Relaxed structures from a DFT study of these cases:
- N on O's site near the interface of amorphous HfO2 on amorphous InGaZn4O7
- N on O's site with added H near the interface of amorphous HfO2 on amorphous InGaZn4O7

They can include metastable forms and reference structures, such as a clean host or a free molecule. Learned potentials proposed many of the starting structures, and made any amorphous part.

A periodic cell (Ga11HHf40In11NO156Zn44, charge +4), relaxed in r2SCAN:
264
Lattice="11 0 0 0 11 0 0 0 26.5684" pbc="T T T"
O 4.392 8.611 0.145
O 10.951 7.11 0.55
O 2.952 6.464 0.672
In 1.443 2.502 0.865
O 9.704 9.478 0.88
O 6.733 8.932 0.96
Zn 0.142 10.768 1.05
Zn 7.333 7.089 1.123
O 6.181 5.527 1.326
Zn 5.937 1.764 1.422
O 1.879 9.959 1.408
O 1.277 4.462 1.483
Zn 2.859 8.346 1.467
O 5.188 10.96 1.513
In 7.985 10.47 1.62
O 10.847 1.537 2.03
Zn 4.418 5.99 1.984
Zn 3.331 0.044 2.122
Zn 10.175 7.914 2.177
O 7.774 1.409 2.329
O 2.627 1.826 2.469
O 5.375 3.224 2.527
O 8.884 4.074 2.637
Zn 5.506 9.13 2.568
Zn 6.918 4.314 2.691
Ga 9.29 2.31 2.79
O 8.425 7.236 2.759
O 4.223 7.768 2.887
Zn 1.475 5.151 3.227
O 3.461 5.377 3.616
O 0.119 6.496 3.633
O 7.056 9.925 3.595
Zn 0.983 1.791 3.713
In 3.731 3.18 3.74
O 10.251 9.152 3.913
In 9.06 5.666 4.049
O 4.028 10.531 3.966
Zn 5.814 0.23 4.386
O 1.717 3.48 4.437
O 9.952 1.818 4.526
Zn 8.231 8.676 4.475
O 7.101 4.813 4.594
Ga 3.606 7.005 4.627
O 2.195 8.341 4.581
Ga 0.41 7.942 4.754
Zn 10.154 10.89 4.797
O 5.05 2.04 5.008
O 1.298 0.28 5.097
Ga 2.771 10.018 5.147
Zn 6.42 3.296 5.496
O 8.239 7.126 5.611
O 5.06 7.361 5.709
O 10.064 4.899 5.783
Zn 1.077 4.658 5.901
Zn 6.507 6.09 6.04
Zn 9.587 3.015 6.106
O 2.407 6.081 6.231
O 8.945 10.267 6.194
O 6.048 10.837 6.386
Ga 1.203 1.37 6.626
O 0.085 7.879 6.565
O 7.801 2.371 6.742
Zn 5.402 8.97 6.723
Zn 4.71 1.297 6.762
O 5.384 4.494 6.853
O 3.344 9.507 6.865
Ga 7.746 0.444 6.951
O 0.478 3.014 6.95
In 9.47 6.464 7.182
O 2.876 1.161 7.389
Zn 3.728 5.276 7.446
Zn 2.011 7.651 7.521
Zn 10.334 9.491 7.478
O 0.059 0.355 7.679
O 7.647 5.513 7.966
In 6.617 3.652 8.42
O 6.391 8.36 8.352
Ga 2.701 10.497 8.418
O 5.253 2.029 8.499
Zn 0.642 3.975 8.721
O 10.682 5.648 8.71
O 1.417 9.164 8.722
O 7.742 0.247 8.774
O 2.624 4.167 8.841
O 3.498 6.935 8.817
O 9.455 8.194 8.889
Zn 3.332 2.381 9.195
Ga 0.227 1.031 9.384
Zn 4.654 8.383 9.422
Zn 5.781 0.531 9.573
In 6.725 6.482 9.569
O 4.207 10.269 9.577
O 2.026 0.769 9.816
O 10.69 2.679 9.832
In 7.733 9.347 9.84
O 5.371 4.905 10.001
Ga 10.061 6.73 10.05
Zn 8.228 1.39 10.45
O 7.411 3.184 10.427
In 3.335 5.528 10.399
O 10.141 10.964 10.406
In 0.279 9.257 10.482
H 0.04 4.725 10.918
O 8.456 6.197 10.869
O 6.048 8.018 10.856
O 4.082 2.121 11.046
O 0.502 7.286 11.05
O 6.889 0.01 11.1
Zn 5.607 3.39 11.378
In 3.408 0.048 11.5
Zn 8.595 4.351 11.538
O 8.944 8.896 11.526
Zn 10.692 2.58 11.822
N 10.564 4.531 11.796
O 2.35 4.601 11.991
O 1.717 9.822 11.989
O 3.74 6.892 12.105
Zn 2.109 7.922 12.215
O 9.046 1.579 12.314
Zn 9.36 10.636 12.27
Zn 2.701 2.7 12.358
Zn 8.309 7.443 12.604
Ga 5.184 7.976 12.573
O 4.751 9.788 12.606
O 1 1.834 12.973
Zn 6.424 10.826 12.963
O 5.139 4.047 13.169
Zn 0.328 5.64 13.152
O 6.556 7.065 13.432
O 3.622 0.929 13.493
O 8.2 4.156 13.48
Zn 3.445 5.155 13.573
Zn 1.1 10.925 13.739
O 6.517 1.666 13.781
O 1.374 7.155 13.801
Ga 8.25 2.337 13.868
Zn 6.506 5.115 13.936
O 9.579 6.699 13.909
O 10.246 10.027 13.877
O 2.931 3.235 14.341
O 7.193 9.611 14.277
Zn 10.744 8.202 14.377
Zn 4.087 10.267 14.586
Hf 4.787 2.286 14.685
O 10.898 4.303 14.72
O 4.505 8.257 14.725
O 2.183 9.735 14.902
Hf 1.123 2.746 15.002
O 9.312 1.561 15.169
Hf 9.261 5.293 15.401
O 3.11 5.77 15.415
Hf 8.754 10.367 15.368
Hf 2.576 7.722 15.457
Hf 6.518 7.871 15.539
O 1.01 0.886 15.605
O 7.247 5.913 15.608
O 4.76 0.692 15.982
O 5.081 3.774 16.05
O 8.486 8.363 16.11
O 8.171 3.77 16.201
O 0.64 7.954 16.181
O 7.528 0.486 16.528
O 10.26 10.026 16.623
O 1.839 3.34 16.808
Hf 1.323 10.298 16.894
O 5.359 6.587 17.009
O 5.875 9.12 17.013
Hf 3.382 4.671 17.127
Hf 8.722 2.083 17.207
O 9.798 6.039 17.179
O 2.894 8.804 17.207
Hf 6.579 4.737 17.379
Hf 10.097 8.049 17.494
Hf 5.833 0.087 17.652
O 1.947 0.734 18.094
O 10.226 3.517 18.077
Hf 4.47 7.947 18.199
O 10.149 1.037 18.29
O 7.233 2.883 18.312
O 2.957 6.261 18.314
Hf 0.901 2.338 18.533
O 4.875 4.292 18.508
O 0.32 9.42 18.655
O 7.658 5.829 18.765
O 8.741 8.669 18.931
O 7.489 0.293 18.985
O 4.726 9.901 18.97
O 5.088 1.508 19.21
O 2.3 3.821 19.231
Hf 9.536 5.11 19.217
O 0.281 6.874 19.347
Hf 9.348 10.604 19.574
O 5.618 7.422 19.835
Hf 4.168 3.243 20.09
Hf 1.833 5.694 20.092
Hf 7.181 1.987 20.268
Hf 7.643 7.671 20.29
O 8.617 3.634 20.389
Hf 1.058 8.778 20.38
O 0.606 2.001 20.527
O 2.743 7.582 20.644
O 2.384 10.322 20.573
Hf 4.346 10.981 20.563
O 8.953 1.133 20.842
O 10.926 4.677 20.751
O 8.952 6.389 20.977
O 5.889 3.397 21.116
O 10.861 10.349 21.064
O 3.316 1.681 21.187
O 3.585 5.023 21.197
O 8.331 9.524 21.298
O 6.162 0.526 21.43
Hf 9.988 2.738 21.582
Hf 4.679 7.378 21.669
Hf 1.568 0.722 21.844
O 4.704 9.441 21.896
O 10.955 7.985 22.068
O 6.704 7.973 22.159
O 1.398 5.934 22.318
Hf 10.229 5.912 22.485
O 5.788 5.875 22.643
O 7.894 2.54 22.725
Hf 6.606 10.026 22.684
Hf 9.895 9.845 22.858
O 10.829 1.163 22.969
O 1.738 3.263 22.985
Hf 6.516 4.044 22.953
O 1.611 9.735 23.023
Hf 2.962 4.71 23.147
O 10.323 3.937 23.216
O 3.57 7.22 23.367
O 8.29 5.436 23.518
Hf 1.547 7.713 23.46
O 4.621 3.488 23.637
O 8.287 10.863 23.582
O 2.372 0.995 23.791
O 8.851 8.222 23.768
Hf 7.101 7.08 24.104
O 5.734 0.616 24.241
Hf 0.557 2.47 24.501
O 10.975 6.721 24.479
O 6.064 8.89 24.501
Hf 7.728 1.448 24.676
Hf 4.047 1.877 24.833
O 10.775 9.667 24.76
Zn 9.116 4.093 24.856
O 2.462 5.651 24.886
O 7.162 3.539 24.997
Hf 1.835 10.426 25.025
O 9.517 2.148 25.138
O 5.602 6.104 25.267
O 2.174 8.411 25.273
Hf 3.899 7.138 25.491
O 2.422 2.889 25.623
Hf 9.852 8.087 25.65
O 10.989 4.092 25.737
O 3.672 0.037 25.771
O 8.155 7.036 25.929
O 0.788 0.888 26.042
Hf 5.55 10.168 26.055
O 7.297 0.335 26.334
Zn 5.918 4.418 26.273
O 5.19 2.605 26.368
Hf 1.087 5.628 26.42

A periodic cell (Ga11HHf40In11NO156Zn44, charge +4), relaxed in r2SCAN:
264
Lattice="11 0 0 0 11 0 0 0 26.5684" pbc="T T T"
O 4.395 8.616 0.145
O 10.94 7.114 0.558
O 2.949 6.475 0.678
In 1.446 2.513 0.867
O 9.704 9.489 0.885
O 6.735 8.945 0.971
Zn 7.342 7.106 1.147
Zn 0.143 10.779 1.061
O 6.192 5.538 1.327
Zn 5.953 1.786 1.428
O 1.888 9.978 1.399
O 1.275 4.473 1.486
Zn 2.868 8.362 1.474
O 5.197 10.982 1.511
In 7.991 10.489 1.624
O 10.857 1.555 2.034
Zn 4.432 6.016 1.977
Zn 3.337 0.066 2.116
Zn 10.168 7.924 2.189
O 7.798 1.44 2.312
O 2.642 1.851 2.469
O 5.415 3.243 2.55
Zn 5.514 9.16 2.586
O 8.903 4.124 2.67
Zn 6.943 4.36 2.711
Ga 9.304 2.356 2.785
O 8.421 7.257 2.792
O 4.241 7.788 2.882
Zn 1.489 5.183 3.22
O 3.48 5.401 3.607
O 0.129 6.522 3.635
O 7.064 9.957 3.596
Zn 0.997 1.841 3.721
In 3.745 3.21 3.734
O 10.265 9.182 3.906
O 4.043 10.552 3.957
In 9.08 5.713 4.114
Zn 5.821 0.265 4.387
O 1.733 3.525 4.43
O 9.974 1.88 4.519
O 2.215 8.364 4.547
Zn 8.238 8.728 4.519
O 7.118 4.866 4.611
Ga 3.627 7.027 4.626
Ga 0.431 7.972 4.748
Zn 10.173 10.947 4.723
O 5.053 2.073 5.016
O 1.311 0.304 5.085
Ga 2.781 10.037 5.136
Zn 6.418 3.34 5.49
O 8.279 7.183 5.671
O 5.091 7.381 5.699
Zn 1.073 4.7 5.895
O 10.081 4.972 5.852
Zn 9.603 3.077 6.109
Zn 6.562 6.136 6.087
O 8.914 10.372 6.095
O 2.425 6.113 6.21
O 6.045 10.859 6.378
Ga 1.22 1.363 6.635
O 0.122 7.943 6.556
O 7.81 2.427 6.732
Zn 5.415 8.989 6.719
Zn 4.71 1.309 6.765
O 3.349 9.508 6.849
Ga 7.729 0.508 6.936
O 0.503 3.012 6.916
O 5.432 4.537 6.86
In 9.519 6.581 7.321
O 2.889 1.148 7.399
Zn 3.757 5.299 7.394
Zn 10.255 9.583 7.359
Zn 2.027 7.686 7.509
O 0.112 0.339 7.705
O 7.701 5.523 7.981
O 6.428 8.352 8.338
In 6.658 3.656 8.42
Ga 2.711 10.473 8.428
O 5.28 2.049 8.485
Zn 0.726 3.903 8.684
O 10.768 5.587 8.707
O 9.45 8.404 8.735
O 7.742 0.298 8.752
O 2.699 4.165 8.829
O 3.563 6.933 8.753
O 1.498 9.113 8.795
Zn 3.369 2.366 9.214
Ga 0.283 0.942 9.448
Zn 4.705 8.378 9.382
Zn 5.756 0.586 9.642
In 6.836 6.473 9.609
O 4.24 10.251 9.558
O 2.088 0.776 9.834
O 10.769 2.637 9.833
In 7.761 9.371 9.761
O 5.456 4.886 10.022
In 3.462 5.558 10.324
In 10.989 8.953 10.274
Zn 8.271 1.335 10.439
O 7.435 3.123 10.429
O 10.148 10.892 10.395
Ga 10.386 5.89 10.454
O 8.517 6.111 10.905
O 6.009 7.937 10.853
O 4.18 2.013 11.028
O 0.608 7.141 11.026
O 6.91 10.958 11.089
Zn 5.638 3.332 11.374
O 8.948 8.853 11.484
In 3.355 10.895 11.473
Zn 8.541 4.248 11.623
H 1.472 4.5 11.721
Zn 10.71 2.592 11.798
O 2.444 4.4 11.828
N 10.573 4.533 11.793
O 1.609 9.762 11.95
O 3.688 6.769 12.148
Zn 2.04 7.893 12.203
Zn 9.432 10.593 12.239
O 9.076 1.556 12.312
Zn 2.811 2.47 12.402
Zn 8.296 7.39 12.54
Ga 5.152 7.883 12.565
O 4.721 9.692 12.593
Zn 6.398 10.754 12.934
O 1.002 1.813 12.963
O 5.13 4.009 13.152
Zn 0.165 5.614 13.289
O 6.556 7.012 13.421
O 3.657 0.876 13.46
O 8.182 4.093 13.543
Zn 3.479 5.111 13.596
Zn 1.08 10.85 13.685
O 6.515 1.608 13.782
O 1.336 7.087 13.813
Ga 8.254 2.261 13.876
Zn 6.49 5.074 13.948
O 9.543 6.656 13.925
O 10.206 9.986 13.89
O 2.925 3.205 14.311
O 7.148 9.569 14.293
Zn 10.724 8.18 14.401
Zn 4.071 10.206 14.58
Hf 4.793 2.231 14.694
O 4.489 8.181 14.727
O 10.862 4.25 14.773
O 2.167 9.674 14.877
Hf 1.113 2.691 14.985
O 9.303 1.52 15.2
O 3.076 5.717 15.424
Hf 8.724 10.325 15.371
Hf 9.218 5.242 15.465
Hf 2.554 7.674 15.46
Hf 6.493 7.839 15.534
O 1.01 0.826 15.562
O 7.221 5.875 15.621
O 4.732 0.648 15.986
O 5.064 3.729 16.05
O 8.476 8.318 16.105
O 8.146 3.731 16.246
O 0.621 7.922 16.192
O 7.491 0.458 16.519
O 10.232 9.999 16.629
O 1.831 3.28 16.794
Hf 1.302 10.262 16.875
O 5.337 6.549 17.022
O 5.857 9.085 17.014
Hf 3.358 4.624 17.134
Hf 8.69 2.029 17.242
O 9.778 6.015 17.212
O 2.88 8.774 17.2
Hf 6.552 4.708 17.406
Hf 10.081 8.029 17.509
Hf 5.81 0.056 17.656
O 1.919 0.698 18.073
O 10.213 3.492 18.091
Hf 4.447 7.913 18.205
O 10.139 1.014 18.303
O 7.214 2.867 18.344
O 2.933 6.228 18.307
Hf 0.885 2.306 18.532
O 4.854 4.259 18.515
O 0.297 9.403 18.662
O 7.637 5.803 18.781
O 8.714 8.654 18.93
O 7.494 0.298 18.971
O 4.716 9.869 18.977
O 5.069 1.479 19.212
O 2.29 3.796 19.218
Hf 9.518 5.077 19.232
O 0.278 6.867 19.36
Hf 9.342 10.581 19.585
O 5.607 7.399 19.84
Hf 4.151 3.215 20.103
Hf 1.826 5.674 20.089
Hf 7.173 1.969 20.289
Hf 7.63 7.648 20.294
O 8.607 3.617 20.41
Hf 1.05 8.755 20.381
O 0.605 1.98 20.532
O 2.746 7.564 20.625
O 2.376 10.302 20.574
Hf 4.335 10.956 20.567
O 10.922 4.659 20.755
O 8.949 1.115 20.851
O 8.949 6.374 20.982
O 5.874 3.38 21.123
O 10.857 10.332 21.071
O 3.309 1.657 21.2
O 3.566 4.996 21.198
O 8.324 9.508 21.3
O 6.155 0.503 21.43
Hf 9.99 2.718 21.588
Hf 4.67 7.368 21.673
Hf 1.563 0.698 21.854
O 4.698 9.425 21.905
O 10.948 7.977 22.078
O 6.698 7.957 22.164
O 1.391 5.931 22.323
Hf 10.226 5.9 22.489
O 5.773 5.864 22.647
O 7.877 2.524 22.726
Hf 6.605 10.008 22.688
Hf 9.889 9.836 22.865
O 10.824 1.153 22.975
O 1.73 3.26 22.99
Hf 6.507 4.036 22.957
O 1.611 9.729 23.034
O 10.313 3.927 23.219
Hf 2.954 4.706 23.155
O 3.559 7.218 23.37
O 8.283 5.432 23.525
Hf 1.535 7.708 23.475
O 4.613 3.483 23.642
O 8.28 10.855 23.582
O 2.365 0.992 23.8
O 8.841 8.22 23.778
Hf 7.096 7.073 24.114
O 5.729 0.615 24.25
Hf 0.553 2.466 24.506
O 10.963 6.716 24.49
O 6.062 8.887 24.504
Hf 7.726 1.445 24.672
Hf 4.044 1.876 24.842
O 10.772 9.662 24.764
Zn 9.112 4.091 24.863
O 2.453 5.654 24.891
O 7.156 3.536 25
Hf 1.833 10.425 25.038
O 9.514 2.146 25.141
O 5.594 6.101 25.271
O 2.166 8.408 25.285
Hf 3.893 7.141 25.496
O 2.419 2.891 25.623
O 10.986 4.092 25.742
Hf 9.844 8.09 25.66
O 3.67 0.038 25.779
O 8.144 7.041 25.943
O 0.785 0.891 26.046
Hf 5.552 10.172 26.058
O 7.301 0.335 26.333
Zn 5.92 4.42 26.28
O 5.181 2.612 26.379
Hf 1.078 5.636 26.425

A periodic cell (Ga11HHf40In11NO156Zn44, charge +1, net moment 1 μB), relaxed in r2SCAN:
264
Lattice="11 0 0 0 11 0 0 0 26.5684" pbc="T T T"
O 4.387 8.614 0.121
O 10.939 7.104 0.551
O 2.947 6.476 0.664
In 1.423 2.518 0.851
O 6.753 8.965 0.923
O 9.707 9.479 0.871
Zn 0.123 10.787 1.042
Zn 7.347 7.119 1.13
O 6.175 5.566 1.324
O 1.882 9.99 1.309
Zn 5.945 1.779 1.421
O 1.277 4.481 1.48
Zn 2.861 8.375 1.451
O 5.17 10.995 1.491
In 7.991 10.485 1.606
O 10.836 1.558 2.017
Zn 4.423 6.025 1.976
Zn 3.317 0.071 2.102
Zn 10.166 7.917 2.183
O 7.788 1.43 2.316
O 2.608 1.855 2.46
O 5.37 3.253 2.494
Zn 5.524 9.143 2.523
O 8.89 4.121 2.657
Zn 6.913 4.36 2.696
Ga 9.287 2.36 2.778
O 8.424 7.26 2.784
O 4.217 7.808 2.864
Zn 1.476 5.185 3.221
O 3.464 5.413 3.603
O 0.119 6.521 3.633
O 7.046 9.949 3.573
Zn 0.981 1.847 3.715
In 3.735 3.209 3.712
O 10.267 9.188 3.891
O 3.995 10.589 3.954
In 9.048 5.711 4.111
Zn 5.795 0.251 4.356
O 1.727 3.529 4.427
O 9.968 1.884 4.506
O 2.194 8.372 4.537
Zn 8.222 8.716 4.489
O 7.091 4.881 4.598
Ga 3.609 7.041 4.614
Zn 10.16 10.947 4.719
Ga 0.412 7.97 4.75
O 5.05 2.08 4.992
O 1.284 0.304 5.077
Ga 2.761 10.041 5.141
Zn 6.394 3.366 5.487
O 8.285 7.194 5.666
O 5.072 7.396 5.674
O 10.069 4.968 5.84
Zn 1.065 4.699 5.904
Zn 9.587 3.076 6.104
Zn 6.542 6.156 6.079
O 8.898 10.379 6.079
O 2.409 6.116 6.215
O 6.031 10.853 6.343
Ga 1.203 1.361 6.629
O 0.109 7.947 6.555
Zn 4.703 1.307 6.737
O 7.798 2.424 6.711
Zn 5.396 8.991 6.717
O 3.339 9.502 6.843
Ga 7.705 0.506 6.926
O 0.484 3.01 6.909
O 5.407 4.536 6.862
In 9.498 6.583 7.315
O 2.879 1.132 7.367
Zn 3.737 5.294 7.418
Zn 10.223 9.582 7.353
Zn 2.004 7.671 7.534
O 0.088 0.337 7.687
O 7.696 5.517 7.981
O 6.391 8.329 8.314
O 5.283 2.033 8.445
In 6.636 3.658 8.41
Ga 2.713 10.471 8.429
O 7.735 0.278 8.732
Zn 0.683 3.897 8.7
O 10.752 5.602 8.703
O 9.421 8.411 8.731
O 2.662 4.137 8.797
O 3.526 6.901 8.79
O 1.474 9.132 8.775
Zn 3.369 2.369 9.193
Ga 0.276 0.95 9.425
Zn 4.68 8.348 9.393
In 6.829 6.453 9.617
O 4.228 10.233 9.561
Zn 5.704 0.639 9.716
O 2.083 0.791 9.809
O 10.729 2.617 9.822
In 7.708 9.364 9.758
O 5.441 4.878 10.01
In 10.971 8.997 10.27
Zn 8.298 1.334 10.387
O 7.448 3.115 10.395
In 3.401 5.5 10.368
O 10.131 10.922 10.392
Ga 10.365 5.952 10.452
O 6.058 7.969 10.832
O 8.512 6.092 10.911
O 4.248 1.966 10.962
O 0.596 7.197 10.994
O 6.925 10.974 11.088
Zn 5.641 3.346 11.368
H 0.697 4.379 11.456
O 8.936 8.86 11.469
In 3.348 10.926 11.491
Zn 8.594 4.214 11.59
N 10.72 4.579 11.744
Zn 10.708 2.544 11.817
O 2.523 4.416 11.884
O 1.603 9.79 11.916
O 3.714 6.858 12.098
Zn 2.062 7.922 12.143
Zn 9.374 10.601 12.231
O 9.054 1.566 12.31
Zn 2.825 2.559 12.37
Zn 8.318 7.388 12.54
Ga 5.174 7.927 12.542
O 4.724 9.719 12.584
Zn 6.383 10.78 12.935
O 1.036 1.807 12.983
O 5.183 3.98 13.168
Zn 0.252 5.624 13.295
O 3.723 0.95 13.419
O 6.561 7.031 13.405
O 8.235 4.114 13.52
Zn 3.453 5.099 13.518
Zn 1.052 10.87 13.667
O 6.547 1.603 13.8
O 1.359 7.161 13.78
Ga 8.265 2.287 13.872
Zn 6.521 5.088 13.923
O 9.559 6.68 13.931
O 10.196 10.005 13.87
O 7.158 9.583 14.284
O 2.955 3.217 14.389
Zn 10.741 8.201 14.382
Zn 4.068 10.262 14.587
Hf 4.809 2.247 14.669
O 4.511 8.216 14.735
O 10.89 4.273 14.786
O 2.163 9.735 14.885
Hf 1.139 2.704 14.978
O 9.299 1.531 15.197
Hf 9.236 5.267 15.433
O 3.104 5.756 15.37
Hf 2.574 7.716 15.413
Hf 8.728 10.336 15.367
Hf 6.488 7.849 15.521
O 0.983 0.886 15.634
O 7.228 5.891 15.611
O 4.749 0.674 16.001
O 5.103 3.756 16.043
O 8.462 8.343 16.114
O 8.158 3.753 16.238
O 0.64 7.907 16.179
O 7.515 0.456 16.546
O 10.255 9.994 16.594
O 1.843 3.318 16.824
Hf 1.31 10.292 16.873
O 5.338 6.548 17.018
O 5.864 9.085 17.021
Hf 3.385 4.644 17.057
Hf 8.717 2.053 17.226
O 9.774 6.032 17.198
O 2.886 8.776 17.189
Hf 6.561 4.708 17.388
Hf 10.085 8.049 17.47
Hf 5.819 0.054 17.654
O 1.942 0.694 18.112
O 10.222 3.506 18.081
Hf 4.439 7.911 18.194
O 10.135 1.018 18.301
O 7.224 2.854 18.335
O 2.938 6.204 18.289
Hf 0.897 2.303 18.516
O 4.849 4.254 18.495
O 0.3 9.408 18.649
O 7.643 5.804 18.782
O 8.735 8.65 18.931
O 7.478 0.269 19.003
O 4.707 9.868 18.969
O 5.072 1.476 19.212
Hf 9.528 5.08 19.215
O 2.278 3.767 19.274
O 0.293 6.864 19.361
Hf 9.345 10.592 19.577
O 5.614 7.402 19.826
Hf 4.156 3.21 20.078
Hf 1.84 5.66 20.072
Hf 7.18 1.961 20.29
Hf 7.64 7.642 20.28
O 8.612 3.613 20.402
Hf 1.048 8.738 20.359
O 0.604 1.971 20.529
O 2.759 7.562 20.592
O 2.38 10.28 20.581
Hf 4.336 10.948 20.562
O 10.924 4.658 20.742
O 8.95 1.103 20.861
O 8.955 6.372 20.978
O 5.877 3.382 21.11
O 10.863 10.321 21.066
O 3.313 1.644 21.201
O 3.589 5.019 21.178
O 8.33 9.496 21.298
O 6.149 0.499 21.433
Hf 9.992 2.713 21.576
Hf 4.674 7.351 21.655
Hf 1.562 0.683 21.839
O 4.704 9.415 21.894
O 6.699 7.945 22.149
O 10.953 7.97 22.068
O 1.401 5.932 22.309
Hf 10.237 5.877 22.476
O 5.747 5.855 22.647
O 7.865 2.52 22.723
Hf 6.606 9.996 22.68
Hf 6.517 4.031 22.949
Hf 9.887 9.817 22.853
O 10.833 1.156 22.964
O 1.781 3.27 23.006
O 1.615 9.721 23.047
Hf 2.987 4.715 23.138
O 10.327 3.922 23.201
O 3.557 7.241 23.359
O 8.262 5.4 23.519
Hf 1.533 7.706 23.467
O 4.626 3.467 23.627
O 8.284 10.838 23.578
O 2.351 0.978 23.799
O 8.847 8.198 23.759
Hf 7.097 7.056 24.093
O 5.73 0.603 24.237
Hf 0.569 2.465 24.482
O 10.966 6.695 24.483
O 6.073 8.878 24.493
Hf 7.743 1.446 24.652
Hf 4.028 1.848 24.786
O 10.758 9.651 24.757
Zn 9.135 4.097 24.866
O 2.469 5.646 24.879
O 7.127 3.515 25.017
O 9.518 2.143 25.118
Hf 1.828 10.41 25.06
O 5.588 6.101 25.252
O 2.137 8.384 25.29
Hf 3.897 7.149 25.482
O 2.453 2.865 25.637
O 0.015 4.079 25.74
Hf 9.838 8.07 25.65
O 3.675 0.027 25.753
O 8.16 7.003 25.916
O 0.774 0.892 26.029
Hf 5.566 10.165 26.06
O 7.301 0.36 26.326
O 5.211 2.623 26.337
Zn 5.92 4.45 26.291
Hf 1.093 5.641 26.412
